Relaxed structures: Pna21 BeSiN2(010) on I-42m Cu2ZnGeSe4(101)

3 cells of BeSiN2(010) on 2 of Cu2ZnGeSe4(101), with [10-1] along [11-1]; the film is strained by +2.2% and −2.7% in the plane and +0.1% along its normal. The learned potential PET-MAD placed the film on the substrate, for up to three pairs of terminations. DFT then relaxed up to 6 Å on each side of the interface, with the rest of the substrate held and the rest of the film rigid, and the same atoms of each slab alone.

The interface (36 Be, 20 Cu, 10 Ge, 72 N, 40 Se, 36 Si and 10 Zn atoms), relaxed in r2SCAN+rVV10:
224
Lattice="-2.7807 6.2238 0 -8.3422 -6.2238 0 0 0 56" pbc="T T F"
Se -9.519 -1.664 7.349
Se -3.957 -1.664 7.349
Cu -5.381 -3.163 8.171
Cu -2.6 3.06 8.171
Zn -10.698 -0.293 8.821
Zn -5.136 -0.293 8.821
Se -7.053 -4.241 9.234
Se -4.273 1.983 9.234
Cu -8.708 -2.331 9.498
Cu -3.146 -2.331 9.498
Se -7.079 -0.622 10.303
Se -1.518 -0.622 10.303
Ge -8.33 1.331 10.984
Ge -2.768 1.331 10.984
Se -9.762 -3.01 11.555
Se -4.2 -3.01 11.555
Cu -5.629 -1.168 12.125
Cu -2.848 5.056 12.125
Se -9.706 0.587 12.811
Se -4.144 0.587 12.811
Zn -8.342 -3.715 13.435
Zn -5.561 2.508 13.435
Se -6.925 -1.795 14.06
Se -4.144 4.429 14.06
Cu -8.342 0.018 14.679
Cu -2.781 0.018 14.679
Se -6.979 1.854 15.347
Se -1.417 1.854 15.347
Ge -5.561 -2.473 15.923
Ge -2.781 3.751 15.923
Se -9.759 -0.576 16.5
Se -4.198 -0.576 16.5
Cu -8.342 -4.964 17.167
Cu -5.561 1.26 17.167
Se -6.925 -3.152 17.786
Se -4.144 3.072 17.786
Zn -8.342 -1.231 18.411
Zn -2.781 -1.231 18.411
Se -6.925 0.69 19.036
Se -1.363 0.69 19.036
Cu -5.561 -3.721 19.655
Cu -2.781 2.502 19.655
Se -9.759 -1.885 20.322
Se -4.198 -1.885 20.322
Ge -8.342 -6.212 20.899
Ge -5.561 0.012 20.899
Se -6.979 -4.315 21.476
Se -4.198 1.909 21.476
Cu -8.342 -2.479 22.143
Cu -5.561 3.745 22.143
Se -6.925 -0.667 22.762
Se -1.363 -0.667 22.762
Zn -8.342 1.254 23.387
Zn -2.781 1.254 23.387
Se -9.706 -3.049 24.011
Se -4.144 -3.049 24.011
Cu -5.561 -1.237 24.63
Cu -2.781 4.987 24.63
Se -9.759 0.6 25.297
Se -4.198 0.6 25.297
Ge -8.342 -3.727 25.874
Ge -5.561 2.497 25.874
Se -6.999 -1.807 26.425
Se -4.291 4.46 26.408
Cu -8.329 0.044 27.157
Cu -3.046 -0.1 27.301
Se -1.429 1.742 27.585
Se -6.891 1.86 27.777
Zn -2.675 3.811 28.125
Zn -5.633 -2.471 28.335
Se -9.575 -0.731 29.101
Se -4.368 -0.563 29.257
Cu -8.314 -5.208 29.357
Cu -5.475 1.531 29.683
Se -6.998 -3.392 30.096
Se -3.942 3.353 30.14
Ge -2.483 -1.071 30.831
Se -1.872 1.162 30.805
Ge -8.537 -1.958 31.105
Se -7.017 1.915 31.477
N -2.296 -1.454 32.744
N -8.629 -3.345 32.841
Si -7.445 -0.885 32.919
Si -0.911 1.282 32.867
N -6.2 -2.024 33.035
N -10.914 -0.005 32.974
N -6.75 0.703 32.961
N -4.395 2.023 33.043
Si -5.647 3.149 32.96
Be -6.966 -3.447 33.083
Be -3.354 4.809 33.088
Be -5.109 0.62 33.206
N -2.01 1.086 34.24
N -6.369 -4.462 34.334
Be -9.204 -2.548 34.264
N -8.523 -0.968 34.3
Be -2.741 -0.488 34.251
Si -9.838 0.162 34.295
Si -3.315 2.23 34.323
N -2.68 3.845 34.322
Si -5.172 -1.919 34.365
N -4.478 -0.332 34.404
Be -7.37 1.56 34.377
N -6.671 3.133 34.364
Be -1 1.214 35.743
Si -6.9 -3.629 35.788
N -8.633 -3.429 35.77
N -6.154 -2.066 35.802
N -2.136 -1.354 35.761
Be -7.497 -0.861 35.773
N -10.784 0.016 35.768
Si -5.024 0.527 35.827
N -6.762 0.707 35.803
N -4.275 2.086 35.794
Be -5.629 3.289 35.781
Si -3.183 4.676 35.783
N -6.304 -4.48 37.188
Si -9.205 -2.597 37.192
Be -5.177 -1.901 37.224
N -8.471 -1.028 37.224
Si -2.71 -0.522 37.191
N -4.442 -0.333 37.212
Be -9.811 0.175 37.206
N -1.974 1.047 37.215
Si -7.354 1.555 37.205
Be -3.313 2.255 37.216
N -6.614 3.122 37.228
N -2.594 3.825 37.185
Be -6.861 -3.629 38.637
N -8.66 -3.435 38.623
N -2.172 -1.361 38.623
Si -7.477 -0.878 38.647
Be -5.007 0.52 38.637
N -6.806 0.714 38.623
Si -0.989 1.197 38.647
Si -5.623 3.272 38.647
Be -3.154 4.669 38.637
N -6.179 -2.039 38.659
N -10.814 0.036 38.659
N -4.325 2.111 38.659
N -6.345 -4.475 40.094
Be -9.179 -2.59 40.079
Si -5.16 -1.918 40.068
N -8.494 -1.002 40.056
Be -2.691 -0.516 40.079
N -4.491 -0.326 40.094
Si -9.795 0.157 40.068
N -2.005 1.072 40.056
Be -7.325 1.559 40.079
Si -3.307 2.231 40.068
N -6.64 3.147 40.056
N -2.637 3.823 40.094
Si -6.882 -3.633 41.518
N -8.613 -3.438 41.531
N -6.149 -2.065 41.491
N -2.124 -1.363 41.531
Be -7.493 -0.859 41.512
N -10.784 0.01 41.491
Si -5.028 0.516 41.518
N -6.759 0.711 41.531
Be -1.004 1.216 41.512
N -4.296 2.084 41.491
Be -5.639 3.29 41.512
Si -3.174 4.665 41.518
N -6.295 -4.474 42.926
Si -9.2 -2.598 42.94
Be -5.176 -1.896 42.947
Si -2.711 -0.523 42.94
N -4.441 -0.325 42.926
Be -9.81 0.179 42.947
Si -7.346 1.552 42.94
Be -3.322 2.254 42.947
N -2.587 3.824 42.926
N -8.468 -1.029 42.967
N -1.979 1.046 42.967
N -6.614 3.12 42.967
Be -6.861 -3.629 44.381
N -8.66 -3.435 44.366
N -6.183 -2.038 44.396
N -2.172 -1.361 44.366
Si -7.477 -0.878 44.39
N -10.818 0.036 44.396
Be -5.007 0.52 44.381
N -6.806 0.714 44.366
Si -0.989 1.197 44.39
N -4.329 2.111 44.396
Si -5.623 3.272 44.39
Be -3.154 4.669 44.381
N -6.347 -4.466 45.823
Be -9.187 -2.583 45.771
Si -5.159 -1.919 45.792
N -8.498 -1.008 45.788
Be -2.698 -0.508 45.771
N -4.493 -0.317 45.823
Si -9.793 0.156 45.792
N -2.009 1.067 45.788
Be -7.333 1.566 45.771
Si -3.305 2.231 45.792
N -6.644 3.142 45.788
N -2.639 3.832 45.823
N -6.132 -2.08 47.239
N -10.766 -0.006 47.239
N -4.278 2.069 47.239
Si -6.886 -3.636 47.275
N -8.604 -3.464 47.293
N -2.116 -1.389 47.293
Be -7.461 -0.878 47.34
Si -5.032 0.513 47.275
N -6.75 0.685 47.293
Be -0.973 1.196 47.34
Be -5.607 3.271 47.34
Si -3.178 4.663 47.275
Si -9.279 -2.406 48.449
Si -2.791 -0.331 48.449
Si -7.425 1.744 48.449
Be -4.93 -1.921 48.457
Be -9.564 0.154 48.457
Be -3.076 2.229 48.457
N -6.306 -4.544 48.615
N -4.452 -0.395 48.615
N -2.599 3.754 48.615
N -8.476 -1.016 48.685
N -1.987 1.058 48.685
N -6.622 3.133 48.685

The strained slab of Pna21 BeSiN2(010) alone (36 Be, 72 N and 36 Si atoms), relaxed in r2SCAN+rVV10:
144
Lattice="-2.7807 6.2238 0 -8.3422 -6.2238 0 0 0 28.8" pbc="T T F"
N -8.646 -3.428 6.497
N -2.158 -1.354 6.497
N -6.793 0.721 6.497
N -6.233 -2.082 6.565
N -10.868 -0.007 6.565
N -4.379 2.068 6.565
Be -7.04 -3.467 6.712
Si -7.3 -0.803 6.723
Be -5.186 0.682 6.712
Si -0.812 1.271 6.723
Si -5.446 3.346 6.723
Be -3.332 4.831 6.712
Be -9.221 -2.578 7.84
Be -2.733 -0.504 7.84
Be -7.368 1.571 7.84
N -6.355 -4.467 7.947
Si -5.169 -1.915 7.906
N -8.529 -1.01 7.894
N -4.501 -0.318 7.947
Si -9.804 0.159 7.906
N -2.04 1.064 7.894
Si -3.316 2.234 7.906
N -6.675 3.139 7.894
N -2.647 3.832 7.947
Si -6.886 -3.635 9.394
N -8.619 -3.445 9.398
N -6.14 -2.068 9.368
N -2.13 -1.37 9.398
Be -7.476 -0.863 9.406
N -10.775 0.007 9.368
Si -5.032 0.514 9.394
N -6.765 0.704 9.398
Be -0.987 1.212 9.406
N -4.287 2.081 9.368
Be -5.622 3.287 9.406
Si -3.179 4.663 9.394
N -6.296 -4.48 10.796
Si -9.2 -2.602 10.799
Be -5.169 -1.899 10.812
N -8.465 -1.032 10.826
Si -2.712 -0.528 10.799
N -4.442 -0.331 10.796
Be -9.803 0.176 10.812
N -1.977 1.043 10.826
Si -7.346 1.547 10.799
Be -3.315 2.25 10.812
N -6.611 3.118 10.826
N -2.588 3.818 10.796
Be -6.857 -3.631 12.241
N -8.656 -3.437 12.227
N -2.168 -1.363 12.227
Be -5.003 0.519 12.241
N -6.803 0.712 12.227
Be -3.15 4.668 12.241
N -6.175 -2.04 12.263
Si -7.474 -0.879 12.25
N -10.81 0.034 12.263
Si -0.985 1.195 12.25
N -4.322 2.109 12.263
Si -5.62 3.27 12.25
N -6.341 -4.477 13.697
Be -9.175 -2.592 13.682
Si -5.157 -1.92 13.671
N -8.49 -1.004 13.659
Be -2.687 -0.518 13.682
N -4.487 -0.328 13.697
Si -9.791 0.155 13.671
N -2.001 1.071 13.659
Be -7.322 1.557 13.682
Si -3.303 2.229 13.671
N -6.636 3.145 13.659
N -2.633 3.821 13.697
Si -6.878 -3.635 15.121
N -8.609 -3.44 15.134
N -6.146 -2.067 15.094
N -2.12 -1.365 15.134
Be -7.489 -0.861 15.115
N -10.78 0.008 15.094
Si -5.024 0.514 15.121
N -6.755 0.71 15.134
Be -1.001 1.214 15.115
N -4.292 2.083 15.094
Be -5.635 3.288 15.115
Si -3.17 4.663 15.121
N -6.291 -4.476 16.529
Si -9.196 -2.599 16.544
Si -2.708 -0.525 16.544
N -4.437 -0.327 16.529
Si -7.342 1.55 16.544
N -2.583 3.822 16.529
Be -5.172 -1.897 16.551
N -8.464 -1.031 16.571
Be -9.806 0.177 16.551
N -1.976 1.044 16.571
Be -3.318 2.252 16.551
N -6.61 3.119 16.571
Be -6.857 -3.631 17.984
N -8.656 -3.437 17.97
N -6.179 -2.04 18
N -2.168 -1.363 17.97
Si -7.474 -0.879 17.993
N -10.814 0.035 18
Be -5.003 0.519 17.984
N -6.803 0.712 17.97
Si -0.985 1.195 17.993
N -4.325 2.109 18
Si -5.62 3.27 17.993
Be -3.15 4.668 17.984
N -6.343 -4.468 19.426
Be -9.183 -2.585 19.375
Si -5.155 -1.92 19.395
N -8.494 -1.009 19.391
Be -2.694 -0.51 19.375
N -4.489 -0.319 19.426
Si -9.789 0.154 19.395
N -2.005 1.065 19.391
Be -7.329 1.565 19.375
Si -3.301 2.229 19.395
N -6.64 3.14 19.391
N -2.635 3.83 19.426
N -6.128 -2.082 20.842
N -10.762 -0.007 20.842
N -4.274 2.067 20.842
Si -6.882 -3.638 20.879
N -8.6 -3.466 20.896
N -2.112 -1.391 20.896
Be -7.457 -0.88 20.943
Si -5.028 0.512 20.879
N -6.747 0.683 20.896
Be -0.969 1.195 20.943
Be -5.604 3.269 20.943
Si -3.174 4.661 20.879
Si -9.275 -2.407 22.052
Be -4.926 -1.922 22.061
Si -2.787 -0.333 22.052
Be -9.56 0.152 22.061
Si -7.421 1.742 22.052
Be -3.072 2.227 22.061
N -6.302 -4.546 22.219
N -4.449 -0.397 22.219
N -2.595 3.752 22.219
N -8.472 -1.018 22.289
N -1.984 1.057 22.289
N -6.618 3.131 22.289

The interface (36 Be, 20 Cu, 10 Ge, 72 N, 40 Se, 36 Si and 10 Zn atoms), relaxed in r2SCAN+rVV10:
224
Lattice="-2.7807 6.2238 0 -8.3422 -6.2238 0 0 0 56" pbc="T T F"
Se -7.174 -0.746 7.39
Se -1.613 -0.746 7.39
Se -9.663 -3.108 8.395
Se -6.882 3.115 8.395
Ge -7.936 1.028 8.509
Ge -2.374 1.028 8.509
Cu -5.574 -1.332 9.113
Cu -2.793 4.892 9.113
Se -9.816 0.586 9.841
Se -4.255 0.586 9.841
Zn -8.346 -3.601 10.418
Zn -5.566 2.623 10.418
Se -6.888 -1.761 11.08
Se -4.108 4.463 11.08
Cu -8.357 0.043 11.677
Cu -2.796 0.043 11.677
Se -6.967 1.877 12.342
Se -1.405 1.877 12.342
Ge -5.561 -2.473 12.941
Ge -2.781 3.751 12.941
Se -9.759 -0.576 13.517
Se -4.198 -0.576 13.517
Cu -8.342 -4.964 14.184
Cu -5.561 1.26 14.184
Se -6.925 -3.152 14.803
Se -4.144 3.072 14.803
Zn -8.342 -1.231 15.428
Zn -2.781 -1.231 15.428
Se -6.925 0.69 16.053
Se -1.363 0.69 16.053
Cu -5.561 -3.721 16.672
Cu -2.781 2.502 16.672
Se -9.759 -1.885 17.339
Se -4.198 -1.885 17.339
Ge -8.342 -6.212 17.916
Ge -5.561 0.012 17.916
Se -6.979 -4.315 18.493
Se -4.198 1.909 18.493
Cu -8.342 -2.479 19.16
Cu -5.561 3.745 19.16
Se -6.925 -0.667 19.779
Se -1.363 -0.667 19.779
Zn -8.342 1.254 20.404
Zn -2.781 1.254 20.404
Se -9.706 -3.049 21.029
Se -4.144 -3.049 21.029
Cu -5.561 -1.237 21.648
Cu -2.781 4.987 21.648
Se -9.759 0.6 22.315
Se -4.198 0.6 22.315
Ge -8.342 -3.727 22.892
Ge -5.561 2.497 22.892
Se -6.979 -1.83 23.468
Se -4.198 4.393 23.468
Cu -8.342 0.006 24.136
Cu -2.781 0.006 24.136
Se -6.925 1.818 24.755
Se -1.363 1.818 24.755
Zn -5.561 -2.485 25.379
Zn -2.781 3.739 25.379
Se -9.706 -0.564 26.004
Se -4.144 -0.564 26.004
Cu -8.376 -5.002 26.668
Cu -5.721 1.11 26.749
Se -4.27 2.996 27.154
Se -6.965 -3.195 27.303
Ge -8.307 -1.255 27.806
Ge -2.709 -1.269 27.792
Se -1.356 0.557 28.57
Se -6.996 0.52 28.704
Cu -2.75 2.41 28.848
Cu -5.619 -3.885 29.201
Se -4.313 -1.844 29.446
Se -9.818 -1.944 29.465
Zn -2.883 6.05 30.615
Se -4.274 2.116 30.668
Zn -5.054 -0.049 30.854
Cu -6.276 3.087 31.15
Se -6.768 -3.49 31.309
Cu -8.412 -1.893 31.253
Si -10.227 -0.011 32.75
N -4.873 -0.562 32.763
Si -3.5 2.19 32.842
N -6.621 -4.642 32.878
Si -5.486 -2.127 32.909
N -2.405 0.873 32.937
N -2.885 3.73 32.936
N -8.889 -1.133 32.955
N -7.023 2.912 32.959
Be -3.204 -0.51 33.089
Be -9.682 -2.572 33.183
Be -7.783 1.5 33.167
Be -5.363 0.381 34.198
N -4.66 1.949 34.182
Be -3.484 4.55 34.236
Be -7.238 -3.784 34.314
N -8.985 -3.587 34.336
N -6.552 -2.205 34.269
N -2.533 -1.501 34.3
Si -7.834 -1.03 34.304
N -7.137 0.551 34.341
Si -1.348 1.042 34.266
Si -5.927 3.111 34.288
N -2.812 6.145 34.251
Be -5.496 -2.047 35.734
N -8.806 -1.182 35.737
N -4.785 -0.476 35.727
Be -10.149 0.028 35.709
N -2.305 0.897 35.733
Be -3.641 2.098 35.706
N -6.931 2.964 35.72
N -6.626 -4.628 35.751
Si -9.549 -2.752 35.771
Si -3.048 -0.666 35.752
Si -7.675 1.403 35.778
N -2.933 3.672 35.764
Si -7.217 -3.788 37.163
N -8.946 -3.595 37.163
N -6.479 -2.219 37.178
N -2.463 -1.518 37.151
Be -7.826 -1.015 37.178
Si -5.357 0.36 37.152
N -7.091 0.551 37.163
Be -1.334 1.059 37.172
N -4.627 1.929 37.172
Be -5.961 3.137 37.173
Si -3.51 4.514 37.161
N -2.775 6.083 37.18
N -6.674 -4.625 38.583
Be -9.509 -2.744 38.597
Si -5.491 -2.067 38.606
N -8.828 -1.154 38.619
Be -3.021 -0.67 38.597
N -4.82 -0.476 38.583
Si -10.126 0.007 38.606
N -2.339 0.921 38.619
Be -7.656 1.405 38.597
Si -3.637 2.082 38.606
N -6.974 2.995 38.619
N -2.966 3.673 38.583
Be -7.193 -3.78 40.038
N -6.507 -2.192 40.016
Si -7.809 -1.033 40.027
Be -5.339 0.369 40.038
Si -1.32 1.041 40.027
N -4.654 1.957 40.016
Si -5.955 3.116 40.027
Be -3.485 4.518 40.038
N -2.8 6.106 40.016
N -8.993 -3.591 40.054
N -2.505 -1.516 40.054
N -7.139 0.558 40.054
N -6.626 -4.628 41.491
Si -9.53 -2.749 41.478
Be -5.507 -2.049 41.472
N -8.798 -1.18 41.45
Si -3.042 -0.674 41.478
N -4.772 -0.479 41.491
Be -10.141 0.026 41.472
N -2.309 0.894 41.45
Si -7.676 1.401 41.478
Be -3.653 2.1 41.472
N -6.944 2.969 41.45
N -2.919 3.671 41.491
Si -7.213 -3.787 42.9
N -8.943 -3.59 42.886
N -6.481 -2.219 42.927
N -2.455 -1.515 42.886
Be -7.824 -1.011 42.907
Si -5.36 0.362 42.9
N -7.089 0.559 42.886
Be -1.336 1.064 42.907
N -4.628 1.93 42.927
Be -5.97 3.138 42.907
Si -3.506 4.511 42.9
N -2.774 6.08 42.927
N -6.674 -4.625 44.326
Be -9.509 -2.744 44.34
Si -5.491 -2.067 44.35
Be -3.021 -0.67 44.34
N -4.82 -0.476 44.326
Si -10.126 0.007 44.35
Be -7.656 1.405 44.34
Si -3.637 2.082 44.35
N -2.966 3.673 44.326
N -8.831 -1.154 44.356
N -2.343 0.921 44.356
N -6.977 2.995 44.356
Be -7.2 -3.773 45.731
N -6.511 -2.198 45.748
Be -5.346 0.376 45.731
N -4.658 1.952 45.748
Be -3.492 4.526 45.731
N -2.804 6.101 45.748
N -8.995 -3.582 45.783
N -2.507 -1.507 45.783
Si -7.807 -1.034 45.751
N -7.141 0.567 45.783
Si -1.318 1.041 45.751
Si -5.953 3.115 45.751
Si -9.534 -2.751 47.235
N -8.78 -1.196 47.199
Si -3.046 -0.677 47.235
N -2.292 0.879 47.199
Si -7.681 1.398 47.235
N -6.926 2.954 47.199
N -6.618 -4.654 47.253
Be -5.475 -2.068 47.299
N -4.764 -0.505 47.253
Be -10.11 0.006 47.299
Be -3.621 2.081 47.299
N -2.91 3.644 47.253
Si -7.293 -3.596 48.408
Be -7.578 -1.036 48.417
Si -5.439 0.554 48.408
Be -1.09 1.039 48.417
Be -5.724 3.113 48.417
Si -3.585 4.703 48.408
N -8.954 -3.66 48.575
N -6.489 -2.206 48.645
N -2.466 -1.585 48.575
N -7.101 0.49 48.575
N -4.636 1.943 48.645
N -2.782 6.092 48.645

The interface (36 Be, 20 Cu, 10 Ge, 72 N, 40 Se, 36 Si and 10 Zn atoms), relaxed in r2SCAN+rVV10:
224
Lattice="-2.7807 6.2238 0 -8.3422 -6.2238 0 0 0 56" pbc="T T F"
Se -9.519 -1.664 7.436
Se -3.957 -1.664 7.436
Cu -5.381 -3.163 8.258
Cu -2.6 3.06 8.258
Zn -10.698 -0.293 8.908
Zn -5.136 -0.293 8.908
Se -7.053 -4.241 9.321
Se -4.273 1.983 9.321
Cu -8.708 -2.331 9.585
Cu -3.146 -2.331 9.585
Se -7.079 -0.622 10.389
Se -1.518 -0.622 10.389
Ge -8.33 1.331 11.071
Ge -2.768 1.331 11.071
Se -9.762 -3.01 11.642
Se -4.2 -3.01 11.642
Cu -5.629 -1.168 12.212
Cu -2.848 5.056 12.212
Se -9.706 0.587 12.898
Se -4.144 0.587 12.898
Zn -8.342 -3.715 13.522
Zn -5.561 2.508 13.522
Se -6.925 -1.795 14.147
Se -4.144 4.429 14.147
Cu -8.342 0.018 14.766
Cu -2.781 0.018 14.766
Se -6.979 1.854 15.433
Se -1.417 1.854 15.433
Ge -5.561 -2.473 16.01
Ge -2.781 3.751 16.01
Se -9.759 -0.576 16.587
Se -4.198 -0.576 16.587
Cu -8.342 -4.964 17.254
Cu -5.561 1.26 17.254
Se -6.925 -3.152 17.873
Se -4.144 3.072 17.873
Zn -8.342 -1.231 18.498
Zn -2.781 -1.231 18.498
Se -6.925 0.69 19.123
Se -1.363 0.69 19.123
Cu -5.561 -3.721 19.742
Cu -2.781 2.502 19.742
Se -9.759 -1.885 20.409
Se -4.198 -1.885 20.409
Ge -8.342 -6.212 20.986
Ge -5.561 0.012 20.986
Se -6.979 -4.315 21.562
Se -4.198 1.909 21.562
Cu -8.342 -2.479 22.229
Cu -5.561 3.745 22.229
Se -6.925 -0.667 22.849
Se -1.363 -0.667 22.849
Zn -8.342 1.254 23.473
Zn -2.781 1.254 23.473
Se -9.706 -3.049 24.098
Se -4.144 -3.049 24.098
Cu -5.561 -1.237 24.717
Cu -2.781 4.987 24.717
Se -9.759 0.6 25.384
Se -4.198 0.6 25.384
Ge -8.342 -3.727 25.961
Ge -5.561 2.497 25.961
Se -7.033 -1.806 26.569
Se -4.16 4.351 26.58
Cu -2.685 0.049 27.145
Cu -8.515 -0.05 27.311
Se -6.924 1.735 27.736
Se -1.31 1.869 27.866
Zn -5.473 -2.499 28.35
Zn -2.809 3.678 28.539
Se -3.973 -0.745 28.989
Se -10.039 -0.441 29.178
Cu -5.429 1.012 29.463
Cu -8.128 -4.374 29.719
Se -6.905 -2.497 30.499
Se -4.19 2.736 30.487
Ge -8.381 -0.672 30.891
Se -7.308 1.328 30.884
Ge -2.813 -1.516 31.027
Se -1.149 0.792 31.388
N -8.998 -0.543 32.68
N -2.261 1.531 32.845
Si -4.021 1.637 32.76
Si -5.938 -2.616 32.867
N -4.279 -2.596 32.87
Si -10.709 -0.389 32.888
N -4.773 0.15 32.86
Be -8.271 1.013 32.942
N -6.696 -4.098 33.013
N -2.945 4.263 32.952
Be -3.702 -1.107 33.06
Be -1.798 3.105 33.109
N -6.607 -1.583 34.108
N -4.656 2.521 34.135
Be -8.336 -1.424 34.194
Si -5.86 -0.009 34.183
Be -6.491 2.713 34.151
N -8.424 -5.765 34.312
Si -7.723 -4.178 34.329
N -9.013 -2.995 34.317
N -2.523 -0.934 34.307
Be -1.824 0.629 34.307
N -7.171 1.127 34.268
Si -4.019 4.118 34.269
N -6.712 -4.042 35.74
N -4.236 -2.667 35.707
Be -6.02 -2.464 35.697
Si -3.57 -1.073 35.703
N -8.873 -0.579 35.688
Be -10.667 -0.4 35.727
N -4.876 0.083 35.655
Si -8.185 1.018 35.69
N -2.386 1.495 35.718
Be -4.177 1.663 35.671
Si -1.715 3.096 35.731
N -3.025 4.237 35.714
N -9.055 -2.983 37.13
N -6.593 -1.611 37.135
Si -8.323 -1.409 37.126
N -2.578 -0.916 37.122
Be -5.866 -0.044 37.115
Si -1.842 0.65 37.144
N -7.202 1.152 37.116
N -4.744 2.526 37.132
Si -6.476 2.725 37.132
Be -4.02 4.097 37.138
N -8.453 -5.761 37.156
Be -7.713 -4.194 37.151
N -4.283 -2.653 38.543
N -8.918 -0.579 38.543
N -2.429 1.496 38.543
N -6.745 -4.024 38.584
Si -6.013 -2.456 38.557
Be -3.548 -1.083 38.564
Si -10.647 -0.381 38.557
N -4.891 0.125 38.584
Be -8.183 0.992 38.564
Si -4.159 1.694 38.557
Be -1.694 3.066 38.564
N -3.037 4.274 38.584
N -8.406 -5.767 39.983
Si -7.735 -4.176 40.007
N -9.033 -3.015 40.019
N -6.552 -1.618 39.983
Be -8.351 -1.424 39.997
N -2.545 -0.94 40.019
Si -5.881 -0.026 40.007
Be -1.863 0.65 39.997
N -7.179 1.135 40.019
N -4.698 2.531 39.983
Be -6.497 2.725 39.997
Si -4.027 4.123 40.007
N -6.719 -4.051 41.416
Be -6.033 -2.463 41.439
Si -3.564 -1.061 41.428
Be -10.668 -0.388 41.439
N -4.865 0.098 41.416
Si -8.198 1.014 41.428
Be -4.179 1.686 41.439
Si -1.71 3.089 41.428
N -3.011 4.248 41.416
N -4.233 -2.652 41.454
N -8.868 -0.578 41.454
N -2.379 1.497 41.454
N -8.454 -5.765 42.891
Be -7.72 -4.194 42.872
N -9.063 -2.988 42.851
N -6.6 -1.615 42.891
Si -8.331 -1.42 42.878
N -2.575 -0.914 42.851
Be -5.866 -0.045 42.872
Si -1.842 0.655 42.878
N -7.209 1.161 42.851
N -4.746 2.534 42.891
Si -6.477 2.729 42.878
Be -4.012 4.104 42.872
N -6.744 -4.024 44.32
N -4.283 -2.653 44.286
Si -6.013 -2.456 44.3
Be -3.548 -1.083 44.307
N -8.918 -0.579 44.286
Si -10.647 -0.381 44.3
N -4.89 0.125 44.32
Be -8.183 0.992 44.307
N -2.429 1.496 44.286
Si -4.159 1.694 44.3
Be -1.694 3.066 44.307
N -3.036 4.275 44.32
N -8.412 -5.764 45.714
Si -7.735 -4.173 45.732
N -6.558 -1.615 45.714
Be -8.35 -1.428 45.688
Si -5.881 -0.024 45.732
Be -1.861 0.647 45.688
N -4.705 2.534 45.714
Be -6.496 2.721 45.688
Si -4.027 4.125 45.732
N -9.042 -3.013 45.752
N -2.554 -0.938 45.752
N -7.188 1.136 45.752
N -6.714 -4.045 47.157
N -4.243 -2.646 47.212
Si -3.566 -1.053 47.193
N -8.878 -0.571 47.212
N -4.86 0.104 47.157
Si -8.201 1.021 47.193
N -2.389 1.504 47.212
Si -1.712 3.096 47.193
N -3.006 4.253 47.157
Be -5.992 -2.47 47.262
Be -10.627 -0.395 47.262
Be -4.138 1.679 47.262
Be -7.888 -4.236 48.393
Si -8.123 -1.598 48.355
Be -6.034 -0.087 48.393
Si -1.635 0.477 48.355
Si -6.269 2.551 48.355
Be -4.18 4.062 48.393
N -8.996 -2.991 48.542
N -2.508 -0.916 48.542
N -7.142 1.158 48.542
N -8.371 -5.719 48.609
N -6.517 -1.57 48.609
N -4.663 2.579 48.609
